Relaxed structures from a DFT study of an N vacancy near the interface of Si3N4 on the polar faces of GaN

They can include metastable forms and reference structures, such as a clean host or a free molecule. Learned potentials proposed many of the starting structures, and made any amorphous part.

A periodic cell (Ga75H21N145Si50, charge -4, net moment 1 μB), relaxed in r2SCAN:
291
Lattice="11.4786 0 0 -0.4415 11.4701 0 -0.2932 -0.2245 23.9293" pbc="T T T"
H 7.283 10.284 0.028
N 10.176 1.207 0.44
N 0.056 6.614 0.511
N 9.174 4.385 0.654
N 1.696 0.428 0.819
N 6.997 1.951 0.769
N 3.85 2.701 0.835
N 0.786 3.545 0.809
N 6.149 4.966 0.757
N 3.096 5.752 0.767
N 2.193 8.872 0.776
N 10.557 9.607 0.8
N 4.316 11.086 0.782
N 8.347 7.35 0.938
N 5.295 8.067 0.891
N 7.439 10.391 1.017
Ga 8.739 2.484 1.271
Ga 1.833 7.025 1.312
Ga 0.418 1.673 1.382
Ga 5.706 3.159 1.423
Ga 10.956 4.848 1.395
Ga 4.756 6.251 1.427
Ga 10.188 7.808 1.427
Ga 0.859 10.176 1.397
Ga 9.259 10.947 1.356
Ga 6.548 0.264 1.464
Ga 3.374 0.895 1.474
Ga 2.596 4.098 1.465
Ga 7.864 5.559 1.467
Ga 3.934 9.324 1.495
Ga 7.03 8.596 1.584
N 1.768 7.12 3.229
N 0.362 1.741 3.341
N 8.787 2.481 3.257
N 10.944 4.776 3.255
N 9.24 10.921 3.314
N 6.545 0.197 3.402
N 3.475 0.959 3.41
N 5.656 3.264 3.369
N 2.565 4.023 3.393
N 7.876 5.554 3.37
N 4.822 6.32 3.38
N 10.166 7.805 3.355
N 3.942 9.38 3.397
N 0.824 10.132 3.351
N 7.033 8.606 3.475
Ga 1.677 0.451 4.016
Ga 10.097 1.231 4.007
Ga 7.013 1.999 3.985
Ga 3.887 2.76 4.039
Ga 0.777 3.545 4.019
Ga 9.218 4.264 3.976
Ga 6.11 5.045 4.037
Ga 3 5.846 4.008
Ga 2.135 8.855 4.007
Ga 10.557 9.599 4.026
Ga 7.472 10.423 4.029
Ga 8.414 7.327 4.062
Ga 5.248 8.089 4.067
Ga 4.349 11.166 4.068
Ga 0.073 6.506 4.226
N 6.97 1.994 5.941
N 9.097 4.222 5.896
N 2.195 9.008 5.931
N 1.664 0.503 5.973
N 10.076 1.227 5.963
N 3.869 2.793 5.981
N 0.745 3.577 5.964
N 6.08 5.072 5.971
N 2.959 5.884 5.957
N 8.376 7.366 5.98
N 5.241 8.128 5.994
N 10.523 9.631 5.961
N 7.449 10.434 5.974
N 4.349 11.211 6.002
Ga 10.841 5.07 6.469
Ga 1.443 7.24 6.477
Ga 6.556 0.228 6.612
Ga 3.428 1.004 6.616
Ga 0.353 1.801 6.623
Ga 8.736 2.493 6.59
Ga 5.65 3.279 6.592
Ga 2.509 4.1 6.589
Ga 7.888 5.584 6.556
Ga 4.725 6.344 6.596
Ga 7.042 8.625 6.582
Ga 3.912 9.412 6.611
Ga 0.795 10.162 6.61
Ga 9.232 10.893 6.615
Ga 10.342 7.673 6.719
N 5.659 3.271 8.547
N 7.876 5.598 8.504
N 4.776 6.333 8.543
N 1.721 7.123 8.54
N 6.985 8.659 8.534
N 6.543 0.225 8.574
N 3.44 1.002 8.573
N 0.377 1.754 8.6
N 8.739 2.522 8.552
N 2.567 4.05 8.558
N 10.989 4.801 8.582
N 3.888 9.4 8.557
N 0.81 10.18 8.597
N 9.206 10.95 8.583
N 10.074 7.973 8.71
Ga 9.211 4.335 9.117
Ga 6.121 5.068 9.131
Ga -0.061 6.629 9.114
Ga 8.323 7.386 9.144
Ga 5.223 8.123 9.137
Ga 10.076 1.265 9.194
Ga 6.978 2.011 9.203
Ga 3.884 2.791 9.21
Ga 0.815 3.55 9.229
Ga 2.991 5.844 9.176
Ga 2.122 8.875 9.205
Ga 7.441 10.426 9.193
Ga 4.311 11.18 9.177
Ga 1.695 0.471 9.261
Ga 10.538 9.721 9.304
N 10.05 1.273 11.144
N 9.174 4.363 11.069
N 6.125 5.062 11.068
N 3.001 5.825 11.142
N -0.059 6.657 11.077
N 8.318 7.402 11.077
N 5.236 8.108 11.085
N 4.271 11.142 11.112
N 1.699 0.454 11.242
N 6.971 1.993 11.178
N 3.893 2.788 11.162
N 2.141 8.868 11.191
N 7.422 10.432 11.166
N 0.829 3.542 11.262
N 10.549 9.781 11.362
Ga 10.955 4.886 11.622
Ga 6.46 0.186 11.748
Ga 8.753 2.587 11.701
Ga 7.846 5.646 11.714
Ga 4.783 6.309 11.689
Ga 10.088 7.92 11.714
Ga 6.99 8.63 11.715
Ga 3.922 9.34 11.747
Ga 0.345 1.732 11.846
Ga 5.66 3.302 11.779
Ga 1.674 7.073 11.802
Ga 3.464 1.004 11.86
Ga 2.606 4.074 11.918
Ga 9.124 11.027 11.871
Ga 0.918 10.14 11.997
H 3.679 1.074 13.438
H 0.205 1.502 13.388
N 8.956 2.939 13.569
N 10.791 5.203 13.585
N 8.074 5.78 13.648
N 4.916 6.25 13.597
N 9.998 7.822 13.638
N 6.997 8.323 13.622
N 5.662 11.312 13.577
N 5.655 3.496 13.696
N 1.409 7.133 13.747
N 2.96 4.3 13.8
N 4.05 8.769 13.772
N 9.031 -0.025 13.941
H 6.614 3.691 13.976
H -0.011 4.535 13.979
N 1.552 9.81 13.984
Si 9.15 4.57 14.074
Si 8.402 7.421 14.146
H 4.224 9.724 14.121
Si 5.477 7.702 14.197
Si 4.584 4.736 14.293
Si -0.213 6.836 14.252
H 0.449 2.639 14.43
Si 2.39 8.345 14.479
H 9.339 10.951 14.469
Si 5.514 1.178 14.611
Si 6.97 11.113 14.636
Si 8.806 1.687 14.712
N 0.563 3.372 15.138
Si 2.199 3.868 15.244
N 7.244 1.303 15.281
Si 0.887 10.573 15.277
N 1.503 0.775 15.544
N 9.217 4.322 15.746
N 10.663 10.609 15.713
N 3.354 2.674 15.846
N 10.086 1.813 15.919
N 5.695 7.629 15.917
N 8.477 7.835 15.87
N 4.6 0.281 16.004
N -0.376 6.772 16.018
N 6.599 10.134 15.977
Si 10.622 3.435 16.148
N 4.699 4.81 16.06
N 2.812 8.027 16.18
Si -0.118 0.778 16.294
Si 3.021 1.113 16.308
H 9.085 5.117 16.355
N 1.958 5.213 16.404
Si 7.045 8.55 16.46
Si 4.556 3.295 16.914
Si 9.817 7.562 16.898
Si 4.377 7.873 16.916
N 1.297 10.003 16.93
H 6.405 1.968 17.011
Si 5.253 10.774 16.968
Si 0.509 5.721 17.143
Si 3.46 5.339 17.192
Si -0.355 10.174 17.325
N 11.074 4.176 17.601
Si 2.522 9.124 17.616
N 4.271 9.479 17.624
N 5.702 2.305 17.68
H 6.817 6.023 17.833
N -0.15 0.289 18.026
N 2.582 1.311 17.95
N 10.313 8.886 17.96
N 9.404 6.41 18.09
N 4.066 6.64 18.105
N 6.864 0.072 18.195
N 3.53 3.945 18.176
N 7.106 8.719 18.177
H 2.023 0.582 18.364
H 8.758 2.097 18.617
N 0.611 6.709 18.589
Si 7.933 5.964 18.789
Si 2.684 2.7 18.924
Si 7.38 10.317 18.896
Si 10.061 3.852 19.033
Si 5.92 1.243 19.13
N 9.636 2.171 19.126
N 8.353 4.392 19.315
Si 10.361 0.655 19.438
Si 10.573 6.478 19.372
N 2.103 8.807 19.353
N 8.982 10.636 19.526
Si 6.504 8.084 19.735
Si 10.116 9.262 19.66
Si 4.279 6.233 19.821
N 4.977 -0.092 19.949
N 1.298 2.994 19.945
Si 1.607 7.225 19.946
N 3.805 2.274 20.129
N 10.925 4.937 20.062
N 5.431 4.866 20.154
N 6.399 2.444 20.344
N 2.567 5.814 20.266
N 7.504 6.817 20.252
N 9.903 7.734 20.322
N 4.898 7.876 20.287
N 6.638 9.714 20.329
Si 7.116 4.007 20.423
N 2.146 0.281 20.514
Si 1.12 4.613 20.603
N -0.025 9.855 20.619
Si 1.724 10.027 20.596
Si 3.779 0.713 20.797
Si 4.9 3.335 20.751
Si 4.783 9.71 20.808
Si 1.138 1.569 21.047
N 10.996 0.905 21.137
H -0.381 10.677 21.124
Si 8.701 7.33 21.476
H 0.179 8.196 21.519
N 0.71 7.327 21.55
N 3.145 9.848 21.681
Si 7.263 10.063 21.928
N 8.37 0.252 22.155
N 7.367 4.267 22.152
N 0.77 4.796 22.301
N 9.55 5.987 22.344
N 8.209 8.712 22.309
N 4.532 3.607 22.406
N 5.532 10.123 22.404
N 4.087 0.915 22.467
Si 9.814 1.226 22.528
N 1.693 2.28 22.515
N 10.128 3.001 22.505
H 5.51 6.084 22.544
H 7.583 0.778 22.557
Si -0.158 6.206 22.656
Si 8.969 4.36 22.831
Si 5.797 4.693 22.95
Si 0.393 3.321 23.035
Si 4.06 10.811 22.975
Si 3.439 2.383 23.052
H 1.966 8.694 23.686
H 10.182 9.35 23.71
H 5.045 7.893 23.802
H 8.02 7.292 23.86

A periodic cell (Ga75H21N145Si50, charge -3), relaxed in r2SCAN:
291
Lattice="11.4786 0 0 -0.4415 11.4701 0 -0.2932 -0.2245 23.9293" pbc="T T T"
H 7.218 10.248 0.027
N 10.154 1.189 0.43
N 0.025 6.584 0.536
N 9.145 4.363 0.651
N 1.684 0.392 0.806
N 6.97 1.93 0.766
N 3.828 2.69 0.827
N 0.77 3.516 0.8
N 6.117 4.96 0.758
N 10.535 9.582 0.803
N 4.29 11.057 0.78
N 3.035 5.768 0.859
N 8.321 7.333 0.944
N 5.269 8.049 0.906
N 2.156 8.808 0.853
N 7.408 10.368 1.01
Ga 8.715 2.46 1.244
Ga 0.4 1.637 1.346
Ga 9.228 10.928 1.322
Ga 5.684 3.146 1.407
Ga 10.928 4.808 1.359
Ga 4.729 6.239 1.437
Ga 1.745 6.987 1.427
Ga 10.157 7.784 1.418
Ga 0.839 10.151 1.395
Ga 6.52 0.243 1.451
Ga 3.359 0.875 1.453
Ga 2.576 4.071 1.459
Ga 7.836 5.541 1.459
Ga 3.909 9.303 1.502
Ga 7.005 8.578 1.589
N 8.761 2.454 3.239
N 10.914 4.695 3.22
N 0.346 1.691 3.306
N 9.215 10.9 3.287
N 6.52 0.172 3.392
N 3.466 0.94 3.392
N 5.644 3.253 3.356
N 2.557 3.997 3.391
N 7.854 5.542 3.372
N 4.776 6.307 3.398
N 1.61 7.044 3.402
N 10.144 7.779 3.367
N 3.898 9.34 3.41
N 0.814 10.103 3.353
N 7.012 8.583 3.485
Ga 9.174 4.224 3.949
Ga 1.676 0.429 3.995
Ga 10.077 1.21 3.981
Ga 6.989 1.977 3.967
Ga 3.886 2.736 4.027
Ga 0.786 3.467 3.96
Ga 6.082 5.03 4.032
Ga 2.969 5.809 4.036
Ga 2.099 8.826 4.039
Ga 10.537 9.609 3.995
Ga 7.452 10.41 4.02
Ga 8.388 7.315 4.067
Ga 5.227 8.072 4.077
Ga 4.328 11.142 4.061
Ga -0.118 6.374 4.183
N 1.692 0.501 5.946
N 10.069 1.248 5.931
N 6.984 2.006 5.919
N 0.81 3.493 5.902
N 9.151 4.26 5.888
N 10.537 9.736 5.926
N 3.892 2.798 5.962
N 6.084 5.086 5.963
N 2.898 5.9 5.984
N 8.478 7.371 5.996
N 5.258 8.122 5.998
N 2.174 8.961 5.958
N 7.45 10.431 5.959
N 4.346 11.2 5.988
Ga 10.979 4.894 6.331
Ga 6.555 0.234 6.61
Ga 3.447 1.015 6.621
Ga 0.358 1.76 6.605
Ga 8.741 2.51 6.585
Ga 5.664 3.283 6.6
Ga 2.541 4.076 6.596
Ga 7.893 5.595 6.557
Ga 4.714 6.35 6.61
Ga 7.065 8.626 6.593
Ga 3.92 9.41 6.624
Ga 0.825 10.202 6.617
Ga 9.21 10.941 6.616
Ga 1.492 7.266 6.679
Ga 10.382 7.929 6.685
N 10.993 4.89 8.395
N 8.747 2.546 8.529
N 5.664 3.285 8.535
N 2.575 4.062 8.54
N 7.881 5.62 8.485
N 4.778 6.348 8.54
N 6.995 8.672 8.526
N 6.55 0.247 8.554
N 3.441 1.018 8.554
N 0.365 1.79 8.553
N 1.742 7.148 8.613
N 10.094 7.981 8.632
N 3.895 9.415 8.552
N 0.818 10.187 8.572
N 9.212 10.959 8.568
Ga 9.228 4.361 9.073
Ga 6.124 5.077 9.14
Ga -0.052 6.658 9.141
Ga 8.333 7.405 9.134
Ga 10.079 1.28 9.188
Ga 6.978 2.03 9.215
Ga 0.813 3.587 9.178
Ga 3.015 5.836 9.211
Ga 5.227 8.141 9.155
Ga 7.438 10.448 9.196
Ga 4.311 11.206 9.206
Ga 1.692 0.498 9.254
Ga 3.891 2.79 9.255
Ga 2.144 8.924 9.253
Ga 10.554 9.746 9.314
N 9.204 4.381 11.018
N 10.039 1.29 11.118
N 6.145 5.093 11.056
N 3.008 5.838 11.149
N -0.061 6.667 11.07
N 8.341 7.427 11.056
N 5.242 8.125 11.089
N 4.278 11.157 11.109
N 1.627 0.458 11.166
N 6.97 2.011 11.181
N 3.906 2.811 11.171
N 0.82 3.575 11.191
N 2.15 8.885 11.208
N 7.433 10.445 11.15
N 10.55 9.775 11.338
Ga 10.966 4.896 11.636
Ga 6.444 0.194 11.745
Ga 8.751 2.604 11.684
Ga 7.866 5.663 11.684
Ga 4.795 6.328 11.703
Ga 10.095 7.935 11.736
Ga 6.997 8.649 11.713
Ga 0.349 1.748 11.808
Ga 5.651 3.326 11.817
Ga 1.688 7.086 11.81
Ga 3.937 9.386 11.77
Ga 9.131 11.041 11.849
Ga 2.625 4.062 11.917
Ga 0.939 10.184 11.997
Ga 3.37 0.995 12.141
H 0.169 1.568 13.351
N 8.979 2.943 13.547
N 10.805 5.202 13.582
N 8.097 5.786 13.618
N 4.876 6.322 13.605
N 10.009 7.824 13.646
N 7.015 8.344 13.624
N 5.721 11.193 13.568
N 5.75 3.681 13.687
N 1.419 7.119 13.746
N 2.967 4.323 13.801
N 4.039 8.811 13.785
N 9.077 -0.036 13.919
H 4.538 1.719 13.877
H 6.652 4.12 13.851
H 0.001 4.533 13.984
N 1.51 9.78 13.994
Si 9.162 4.569 14.065
Si 8.409 7.422 14.147
H 4.188 9.77 14.13
Si 5.472 7.752 14.2
Si 4.59 4.787 14.288
Si -0.2 6.835 14.258
H 0.459 2.638 14.427
H 9.401 10.964 14.447
Si 2.386 8.343 14.483
Si 5.567 1.013 14.615
Si 7.036 11.038 14.615
Si 8.809 1.683 14.68
N 0.572 3.368 15.141
N 7.247 1.264 15.232
Si 2.213 3.868 15.239
Si 0.881 10.571 15.282
N 1.503 0.773 15.547
N 9.222 4.325 15.735
N 10.659 10.61 15.722
N 3.372 2.677 15.844
N 10.078 1.81 15.907
N 5.698 7.642 15.919
N 8.482 7.813 15.875
N 4.634 0.267 15.996
N -0.369 6.765 16.023
N 6.651 10.126 16.001
Si 10.622 3.43 16.141
N 4.689 4.835 16.066
N 2.813 8.026 16.186
Si -0.121 0.781 16.294
Si 3.033 1.115 16.288
H 9.085 5.118 16.346
N 1.955 5.204 16.414
Si 7.058 8.533 16.476
Si 4.567 3.309 16.907
Si 9.825 7.554 16.902
Si 4.379 7.871 16.92
N 1.297 10.005 16.939
H 6.409 1.966 17.006
Si 5.279 10.76 16.976
Si 0.508 5.709 17.148
Si 3.455 5.341 17.2
Si -0.355 10.174 17.33
N 11.065 4.165 17.603
Si 2.524 9.123 17.616
N 4.278 9.478 17.629
N 5.71 2.305 17.675
H 6.811 6.021 17.842
N 2.609 1.297 17.941
N -0.152 0.292 18.032
N 10.318 8.88 17.964
N 9.404 6.405 18.096
N 4.06 6.643 18.115
N 6.87 0.066 18.204
N 3.539 3.944 18.183
N 7.112 8.704 18.192
H 2.043 0.568 18.344
H 8.752 2.089 18.61
N 0.607 6.697 18.599
Si 7.932 5.961 18.792
Si 2.689 2.69 18.913
Si 7.384 10.306 18.903
Si 10.054 3.843 19.032
Si 5.921 1.24 19.128
N 9.622 2.163 19.134
N 8.347 4.388 19.32
Si 10.353 0.648 19.432
Si 10.569 6.466 19.377
N 2.103 8.799 19.358
N 8.983 10.624 19.533
Si 6.502 8.073 19.743
Si 10.118 9.252 19.663
Si 4.273 6.231 19.823
N 1.298 2.984 19.939
Si 1.605 7.218 19.949
N 4.98 -0.099 19.954
N 3.795 2.267 20.136
N 10.918 4.924 20.07
N 5.425 4.865 20.167
N 6.39 2.442 20.348
N 2.563 5.807 20.276
N 7.502 6.807 20.263
N 9.904 7.724 20.331
N 4.896 7.869 20.298
N 6.636 9.704 20.335
Si 7.104 4.006 20.419
N 2.144 0.269 20.51
Si 1.119 4.603 20.597
N -0.027 9.843 20.629
Si 1.72 10.016 20.596
Si 4.89 3.331 20.748
Si 3.776 0.704 20.793
Si 4.781 9.699 20.807
Si 1.134 1.558 21.032
N 10.99 0.899 21.136
H -0.383 10.666 21.132
Si 8.698 7.324 21.48
H 0.175 8.189 21.535
N 0.708 7.32 21.572
N 3.14 9.835 21.685
Si 7.258 10.052 21.93
N 8.359 0.244 22.146
N 7.352 4.265 22.156
N 0.769 4.784 22.307
N 8.205 8.701 22.326
N 4.515 3.602 22.408
N 9.545 5.978 22.358
N 5.527 10.11 22.413
H 7.565 0.776 22.523
N 4.079 0.901 22.471
Si 9.802 1.218 22.504
N 1.681 2.262 22.511
N 10.114 2.992 22.506
H 5.491 6.087 22.552
Si -0.161 6.193 22.656
Si 8.954 4.352 22.822
Si 5.78 4.691 22.94
Si 3.426 2.369 23.039
Si 0.383 3.304 23.021
Si 4.047 10.79 22.966
H 10.162 9.314 23.713
H 5.022 7.876 23.816
H 1.915 8.551 23.761
H 7.996 7.287 23.865

A periodic cell (Ga75H21N145Si50, charge -2, net moment 1 μB), relaxed in r2SCAN:
291
Lattice="11.4786 0 0 -0.4415 11.4701 0 -0.2932 -0.2245 23.9293" pbc="T T T"
H 7.317 10.289 0.029
N 10.181 1.223 0.449
N 0.063 6.632 0.52
N 9.198 4.403 0.678
N 1.7 0.442 0.836
N 7.011 1.964 0.785
N 3.856 2.711 0.841
N 0.781 3.57 0.831
N 6.16 4.974 0.764
N 3.108 5.755 0.776
N 2.203 8.888 0.774
N 10.562 9.621 0.804
N 4.324 11.1 0.78
N 8.353 7.356 0.947
N 5.301 8.077 0.89
N 7.45 10.401 1.021
Ga 8.754 2.498 1.272
Ga 1.85 7.039 1.285
Ga 0.422 1.689 1.385
Ga 5.712 3.167 1.422
Ga 10.973 4.884 1.432
Ga 4.773 6.259 1.415
Ga 10.192 7.823 1.416
Ga 0.864 10.187 1.393
Ga 9.267 10.962 1.357
Ga 6.558 0.272 1.456
Ga 3.383 0.904 1.472
Ga 2.601 4.101 1.467
Ga 7.872 5.563 1.474
Ga 3.946 9.338 1.487
Ga 7.035 8.607 1.577
N 1.808 7.132 3.212
N 8.81 2.498 3.271
N 10.98 4.848 3.327
N 9.251 10.924 3.324
N 6.558 0.199 3.403
N 3.483 0.956 3.414
N 0.369 1.759 3.353
N 5.664 3.26 3.374
N 2.574 4.019 3.401
N 7.89 5.549 3.382
N 4.845 6.319 3.373
N 10.175 7.809 3.358
N 3.956 9.384 3.396
N 0.829 10.135 3.356
N 7.041 8.607 3.473
Ga 1.683 0.457 4.008
Ga 10.107 1.233 4.011
Ga 7.026 2 3.978
Ga 3.897 2.752 4.037
Ga 0.791 3.553 4.033
Ga 9.237 4.275 3.994
Ga 6.121 5.035 4.031
Ga 3.038 5.835 3.978
Ga 8.408 7.325 4.048
Ga 2.156 8.873 3.992
Ga 10.563 9.603 4.025
Ga 7.479 10.423 4.024
Ga 5.257 8.087 4.058
Ga 4.363 11.168 4.064
Ga 0.134 6.602 4.168
N 6.98 1.979 5.943
N 9.13 4.222 5.924
N 3.002 5.839 5.937
N 2.172 8.957 5.932
N 1.659 0.484 5.975
N 10.086 1.2 5.972
N 3.867 2.764 5.986
N 0.733 3.598 5.987
N 6.084 5.04 5.97
N 8.335 7.336 5.972
N 5.233 8.106 5.991
N 10.527 9.558 5.974
N 7.454 10.414 5.974
N 4.345 11.182 6.005
Ga 1.521 7.141 6.39
Ga 6.557 0.207 6.607
Ga 3.426 0.976 6.617
Ga 0.355 1.789 6.629
Ga 8.746 2.471 6.591
Ga 5.649 3.251 6.59
Ga 2.523 4.07 6.591
Ga 10.832 5.02 6.6
Ga 7.868 5.55 6.564
Ga 4.749 6.317 6.595
Ga 7.022 8.614 6.578
Ga 3.901 9.383 6.605
Ga 0.792 10.141 6.611
Ga 9.238 10.859 6.616
Ga 10.213 7.619 6.694
N 7.86 5.564 8.515
N 4.77 6.294 8.549
N 1.682 7.086 8.467
N 6.98 8.627 8.531
N 6.536 0.19 8.575
N 3.436 0.972 8.582
N 0.38 1.726 8.612
N 8.74 2.491 8.553
N 5.652 3.237 8.55
N 2.561 4.022 8.562
N 10.975 4.763 8.618
N 3.879 9.359 8.553
N 0.806 10.157 8.599
N 9.205 10.917 8.583
N 10.073 7.932 8.671
Ga 9.188 4.298 9.137
Ga 6.109 5.023 9.149
Ga -0.073 6.598 9.125
Ga 8.313 7.353 9.141
Ga 5.219 8.085 9.133
Ga 10.075 1.232 9.195
Ga 6.978 1.978 9.188
Ga 3.878 2.761 9.205
Ga 0.816 3.514 9.245
Ga 2.973 5.821 9.158
Ga 2.106 8.835 9.179
Ga 7.44 10.393 9.185
Ga 4.303 11.14 9.168
Ga 1.696 0.443 9.277
Ga 10.534 9.687 9.294
N 10.053 1.245 11.146
N 9.169 4.337 11.075
N 6.12 4.986 11.111
N 2.987 5.804 11.133
N -0.067 6.633 11.072
N 8.316 7.368 11.066
N 5.232 8.049 11.08
N 4.265 11.094 11.115
N 6.978 1.956 11.166
N 3.884 2.76 11.175
N 2.128 8.83 11.168
N 7.424 10.391 11.163
N 1.717 0.434 11.287
N 0.82 3.518 11.267
N 10.548 9.753 11.35
Ga 10.946 4.865 11.634
Ga 6.469 0.147 11.707
Ga 8.759 2.561 11.702
Ga 7.847 5.618 11.726
Ga 4.774 6.253 11.691
Ga 10.079 7.896 11.716
Ga 6.982 8.588 11.708
Ga 3.91 9.278 11.731
Ga 3.492 0.971 11.846
Ga 5.657 3.222 11.766
Ga 1.661 7.05 11.807
Ga 0.339 1.711 11.864
Ga 2.588 4.059 11.914
Ga 9.122 10.999 11.866
Ga 0.918 10.103 12.001
H 0.179 1.507 13.404
N 6.088 -0.043 13.539
H 3.876 1.155 13.46
N 8.93 2.944 13.562
N 10.777 5.195 13.587
N 4.995 6.1 13.598
N 9.984 7.812 13.629
N 6.971 8.28 13.604
N 8.062 5.769 13.651
N 1.393 7.12 13.744
N 4.047 8.669 13.747
N 2.943 4.265 13.799
N 9.005 -0.008 13.949
N 5.567 3.136 13.857
H -0.027 4.53 13.991
N 1.569 9.809 13.97
H 6.539 3.371 14.088
Si 9.137 4.567 14.082
Si 8.391 7.413 14.146
H 4.253 9.612 14.113
Si 5.483 7.604 14.191
Si 4.55 4.641 14.345
Si -0.23 6.83 14.256
H 0.432 2.651 14.443
Si 5.534 1.301 14.528
Si 2.376 8.327 14.481
H 9.304 10.96 14.486
Si 6.937 11.167 14.618
Si 8.804 1.704 14.715
N 0.542 3.382 15.153
N 7.213 1.364 15.263
Si 2.166 3.892 15.261
Si 0.887 10.586 15.256
N 1.506 0.794 15.508
N 10.662 10.63 15.685
N 3.355 2.72 15.845
N 9.194 4.321 15.753
N 4.631 0.429 15.901
N 10.075 1.824 15.916
N 5.685 7.635 15.908
N 8.463 7.854 15.859
N 6.576 10.163 15.929
N -0.394 6.782 16.014
N 4.702 4.816 16.081
Si 10.602 3.447 16.169
N 2.796 8.029 16.176
Si -0.12 0.794 16.279
Si 3.007 1.159 16.281
H 9.048 5.116 16.36
N 1.947 5.24 16.396
Si 7.029 8.578 16.439
Si 9.801 7.578 16.896
Si 4.368 7.913 16.902
N 1.285 10.022 16.904
Si 5.259 10.851 16.914
H 6.4 2.028 17.037
Si 4.531 3.324 16.969
Si 0.494 5.743 17.147
Si 3.444 5.378 17.197
Si -0.367 10.191 17.305
N 4.243 9.562 17.536
N 11.068 4.197 17.608
Si 2.506 9.154 17.603
N 5.687 2.339 17.705
H 6.812 6.036 17.834
N 2.585 1.338 17.93
N 10.3 8.907 17.944
N -0.151 0.309 18.006
N 9.396 6.428 18.089
N 4.062 6.68 18.099
N 6.852 0.108 18.169
N 3.494 3.985 18.191
N 7.083 8.756 18.153
H 2.038 0.599 18.345
N 0.604 6.736 18.584
H 8.742 2.125 18.653
Si 7.925 5.981 18.793
Si 2.67 2.718 18.935
Si 7.369 10.349 18.879
Si 10.06 3.875 19.047
Si 5.912 1.264 19.143
N 9.641 2.195 19.124
N 8.353 4.413 19.327
N 2.107 8.836 19.337
Si 10.363 0.676 19.428
Si 10.567 6.502 19.372
N 8.977 10.662 19.506
Si 10.108 9.286 19.648
Si 6.503 8.115 19.721
Si 4.278 6.261 19.823
N 4.976 -0.074 19.945
Si 1.605 7.253 19.94
N 1.294 3.014 19.958
N 3.814 2.29 20.118
N 10.927 4.965 20.068
N 5.429 4.888 20.155
N 7.499 6.849 20.245
N 2.566 5.845 20.265
N 9.897 7.76 20.317
N 4.895 7.911 20.271
N 6.64 9.745 20.317
N 6.402 2.462 20.355
Si 7.12 4.024 20.436
N 2.144 0.309 20.507
Si 1.121 4.639 20.611
N -0.027 9.88 20.596
Si 1.721 10.053 20.585
Si 3.777 0.731 20.797
Si 4.899 3.357 20.754
Si 4.781 9.73 20.806
N 10.993 0.923 21.137
Si 1.133 1.588 21.058
H -0.385 10.695 21.111
N 0.706 7.353 21.548
Si 8.696 7.357 21.475
H 0.169 8.219 21.514
N 3.141 9.872 21.675
Si 7.262 10.088 21.92
N 8.37 0.275 22.157
N 7.373 4.286 22.166
N 0.772 4.819 22.311
N 8.205 8.737 22.312
N 4.531 3.625 22.41
N 9.549 6.014 22.352
N 5.532 10.142 22.399
H 7.58 0.805 22.549
N 4.084 0.934 22.468
Si 9.814 1.246 22.525
N 1.688 2.298 22.53
N 10.131 3.021 22.517
H 5.512 6.101 22.556
Si -0.16 6.23 22.654
Si 8.977 4.382 22.843
Si 0.391 3.345 23.048
Si 5.801 4.708 22.954
Si 4.061 10.829 22.969
Si 3.439 2.4 23.056
H 1.976 8.72 23.684
H 10.184 9.365 23.714
H 5.053 7.906 23.8
H 8.025 7.287 23.866
